Relaxed structures: WGaCl6

In WGaCl6, every Cl atom was replaced by F, Br or I. Each began in the structure of WGaCl6, and the atoms and the lattice relaxed within its symmetry.

WGaCl6 (F-43m), unstable to distortion according to a learned potential, relaxed in r2SCAN (our DFT code):
{"group": "F-43m", "cell": {"a": 9.649}, "sites": [["Cl", "24g", 0.0092, 0.25, 0.75], ["Ga", "4b", 0, 0, 0.5], ["W", "4d", 0.25, 0.25, 0.75]]}

WGaCl6 (F-43m), unstable to distortion according to a learned potential, relaxed in PBEsol (GPAW):
{"group": "F-43m", "cell": {"a": 9.443}, "sites": [["Cl", "24f", 0, 0, 0.255], ["Ga", "4c", 0.25, 0.25, 0.25], ["W", "4b", 0, 0, 0.5]]}

WGaCl6 (F-43m), unstable to distortion according to a learned potential, relaxed in PBEsol+SOC (our DFT code):
{"group": "F-43m", "cell": {"a": 9.489}, "sites": [["Cl", "24f", 0, 0, 0.2439], ["Ga", "4c", 0.25, 0.25, 0.25], ["W", "4a", 0, 0, 0]]}

WGaCl6 (F-43m), unstable to distortion according to a learned potential, relaxed in SOGGA (VASP):
{"group": "F-43m", "cell": {"a": 9.422}, "sites": [["Cl", "24f", 0, 0, 0.2551], ["Ga", "4c", 0.25, 0.25, 0.25], ["W", "4b", 0, 0, 0.5]]}

WGaCl6 (F-43m), unstable to distortion according to a learned potential, relaxed in r2SCAN+SOC (our DFT code):
{"group": "F-43m", "cell": {"a": 9.67}, "sites": [["Cl", "24g", 0.0096, 0.25, 0.75], ["Ga", "4b", 0, 0, 0.5], ["W", "4d", 0.25, 0.25, 0.75]]}

WGaCl6 (F-43m), unstable to distortion according to a learned potential, relaxed in HSE06 (our DFT code):
{"group": "F-43m", "cell": {"a": 9.774}, "sites": [["Cl", "24g", 0.0131, 0.25, 0.75], ["Ga", "4b", 0, 0, 0.5], ["W", "4d", 0.25, 0.25, 0.75]]}

WGaCl6 (F-43m), unstable to distortion according to a learned potential, relaxed in WC (SIESTA):
{"group": "F-43m", "cell": {"a": 9.442}, "sites": [["Cl", "24f", 0, 0, 0.2456], ["Ga", "4c", 0.25, 0.25, 0.25], ["W", "4a", 0, 0, 0]]}

WGaF6 (F-43m), unstable to distortion according to a learned potential, relaxed in PBEsol (GPAW):
{"group": "F-43m", "cell": {"a": 8.228}, "sites": [["F", "24g", 0.0193, 0.25, 0.75], ["Ga", "4b", 0, 0, 0.5], ["W", "4d", 0.25, 0.25, 0.75]]}

WGaF6 (F-43m), unstable to distortion according to a learned potential, relaxed in PBEsol+SOC (our DFT code):
{"group": "F-43m", "cell": {"a": 8.341}, "sites": [["F", "24g", 0.0226, 0.25, 0.75], ["Ga", "4b", 0, 0, 0.5], ["W", "4d", 0.25, 0.25, 0.75]]}

WGaF6 (F-43m), unstable to distortion according to a learned potential, relaxed in SOGGA (VASP):
{"group": "F-43m", "cell": {"a": 8.236}, "sites": [["F", "24g", 0.0187, 0.25, 0.25], ["Ga", "4a", 0, 0, 0], ["W", "4c", 0.25, 0.25, 0.25]]}

WGaF6 (F-43m), unstable to distortion according to a learned potential, relaxed in r2SCAN+SOC (our DFT code):
{"group": "F-43m", "cell": {"a": 8.351}, "sites": [["F", "24g", 0.023, 0.25, 0.75], ["Ga", "4b", 0, 0, 0.5], ["W", "4d", 0.25, 0.25, 0.75]]}

WGaF6 (F-43m), unstable to distortion according to a learned potential, relaxed in WC (SIESTA):
{"group": "F-43m", "cell": {"a": 8.223}, "sites": [["F", "24f", 0, 0, 0.2317], ["Ga", "4c", 0.25, 0.25, 0.25], ["W", "4a", 0, 0, 0]]}

WGaBr6 (F-43m), unstable to distortion according to a learned potential, relaxed in PBEsol (GPAW):
{"group": "F-43m", "cell": {"a": 9.984}, "sites": [["Br", "24g", 0.0024, 0.25, 0.25], ["Ga", "4a", 0, 0, 0], ["W", "4c", 0.25, 0.25, 0.25]]}

WGaBr6 (F-43m), unstable to distortion according to a learned potential, relaxed in PBEsol+SOC (our DFT code):
{"group": "F-43m", "cell": {"a": 10.004}, "sites": [["Br", "24g", 0.003, 0.25, 0.75], ["Ga", "4b", 0, 0, 0.5], ["W", "4d", 0.25, 0.25, 0.75]]}

WGaBr6 (F-43m), unstable to distortion according to a learned potential, relaxed in SOGGA (VASP):
{"group": "F-43m", "cell": {"a": 9.929}, "sites": [["Br", "24f", 0, 0, 0.2519], ["Ga", "4c", 0.25, 0.25, 0.25], ["W", "4b", 0, 0, 0.5]]}

WGaBr6 (F-43m), unstable to distortion according to a learned potential, relaxed in r2SCAN+SOC (our DFT code):
{"group": "F-43m", "cell": {"a": 10.234}, "sites": [["Br", "24f", 0, 0, 0.2572], ["Ga", "4c", 0.25, 0.25, 0.25], ["W", "4b", 0, 0, 0.5]]}

WGaBr6 (F-43m), unstable to distortion according to a learned potential, relaxed in HSE06 (our DFT code):
{"group": "F-43m", "cell": {"a": 10.298}, "sites": [["Br", "24g", 0.0099, 0.25, 0.75], ["Ga", "4b", 0, 0, 0.5], ["W", "4d", 0.25, 0.25, 0.75]]}

WGaBr6 (F-43m), unstable to distortion according to a learned potential, relaxed in WC (SIESTA):
{"group": "F-43m", "cell": {"a": 9.975}, "sites": [["Br", "24g", 0.0018, 0.25, 0.75], ["Ga", "4b", 0, 0, 0.5], ["W", "4d", 0.25, 0.25, 0.75]]}

WGaI6 (F-43m), unstable to distortion according to a learned potential, relaxed in PBEsol (GPAW):
{"group": "F-43m", "cell": {"a": 10.786}, "sites": [["Ga", "4b", 0, 0, 0.5], ["I", "24g", 0.0005, 0.25, 0.75], ["W", "4d", 0.25, 0.25, 0.75]]}

WGaI6 (F-43m), unstable to distortion according to a learned potential, relaxed in PBEsol+SOC (our DFT code):
{"group": "F-43m", "cell": {"a": 10.789}, "sites": [["Ga", "4b", 0, 0, 0.5], ["I", "24g", 0.0007, 0.25, 0.75], ["W", "4d", 0.25, 0.25, 0.75]]}

WGaI6 (F-43m), unstable to distortion according to a learned potential, relaxed in SOGGA (VASP):
{"group": "F-43m", "cell": {"a": 10.691}, "sites": [["Ga", "4b", 0, 0, 0.5], ["I", "24g", 0.0004, 0.25, 0.25], ["W", "4d", 0.25, 0.25, 0.75]]}

WGaI6 (F-43m), unstable to distortion according to a learned potential, relaxed in r2SCAN+SOC (our DFT code):
{"group": "F-43m", "cell": {"a": 11.119}, "sites": [["Ga", "4c", 0.25, 0.25, 0.25], ["I", "24f", 0, 0, 0.256], ["W", "4b", 0, 0, 0.5]]}

WGaI6 (F-43m), unstable to distortion according to a learned potential, relaxed in HSE06 (our DFT code):
{"group": "F-43m", "cell": {"a": 11.111}, "sites": [["Ga", "4b", 0, 0, 0.5], ["I", "24g", 0.0075, 0.25, 0.75], ["W", "4d", 0.25, 0.25, 0.75]]}

WGaI6 (F-43m), unstable to distortion according to a learned potential, relaxed in WC (SIESTA):
{"group": "F-43m", "cell": {"a": 10.799}, "sites": [["Ga", "4b", 0, 0, 0.5], ["I", "24g", 0.0001, 0.25, 0.25], ["W", "4d", 0.25, 0.25, 0.75]]}

WGaBr6 (F-43m), held on the lattice of WGaCl6, relaxed in r2SCAN (our DFT code):
{"group": "F-43m", "cell": {"a": 9.651}, "sites": [["Br", "24f", 0, 0, 0.2465], ["Ga", "4c", 0.25, 0.25, 0.25], ["W", "4b", 0, 0, 0.5]]}

WGaBr6 (F-43m), held on the lattice of WGaCl6, relaxed in PBEsol (GPAW):
{"group": "F-43m", "cell": {"a": 9.443}, "sites": [["Br", "24g", 0.0075, 0.25, 0.25], ["Ga", "4b", 0, 0, 0.5], ["W", "4d", 0.25, 0.25, 0.75]]}

WGaBr6 (F-43m), held on the lattice of WGaCl6, relaxed in PBEsol+SOC (our DFT code):
{"group": "F-43m", "cell": {"a": 9.492}, "sites": [["Br", "24f", 0, 0, 0.2564], ["Ga", "4c", 0.25, 0.25, 0.25], ["W", "4a", 0, 0, 0]]}

WGaBr6 (F-43m), held on the lattice of WGaCl6, relaxed in SOGGA (VASP):
{"group": "F-43m", "cell": {"a": 9.422}, "sites": [["Br", "24g", 0.0074, 0.25, 0.25], ["Ga", "4b", 0, 0, 0.5], ["W", "4d", 0.25, 0.25, 0.75]]}

WGaBr6 (F-43m), held on the lattice of WGaCl6, relaxed in r2SCAN+SOC (our DFT code):
{"group": "F-43m", "cell": {"a": 9.67}, "sites": [["Br", "24f", 0, 0, 0.2467], ["Ga", "4c", 0.25, 0.25, 0.25], ["W", "4b", 0, 0, 0.5]]}

WGaBr6 (F-43m), held on the lattice of WGaCl6, relaxed in HSE06 (our DFT code):
{"group": "F-43m", "cell": {"a": 9.775}, "sites": [["Br", "24g", 0.0004, 0.25, 0.25], ["Ga", "4b", 0, 0, 0.5], ["W", "4d", 0.25, 0.25, 0.75]]}

WGaBr6 (F-43m), held on the lattice of WGaCl6, relaxed in WC (SIESTA):
{"group": "F-43m", "cell": {"a": 9.442}, "sites": [["Br", "24f", 0, 0, 0.2423], ["Ga", "4c", 0.25, 0.25, 0.25], ["W", "4b", 0, 0, 0.5]]}
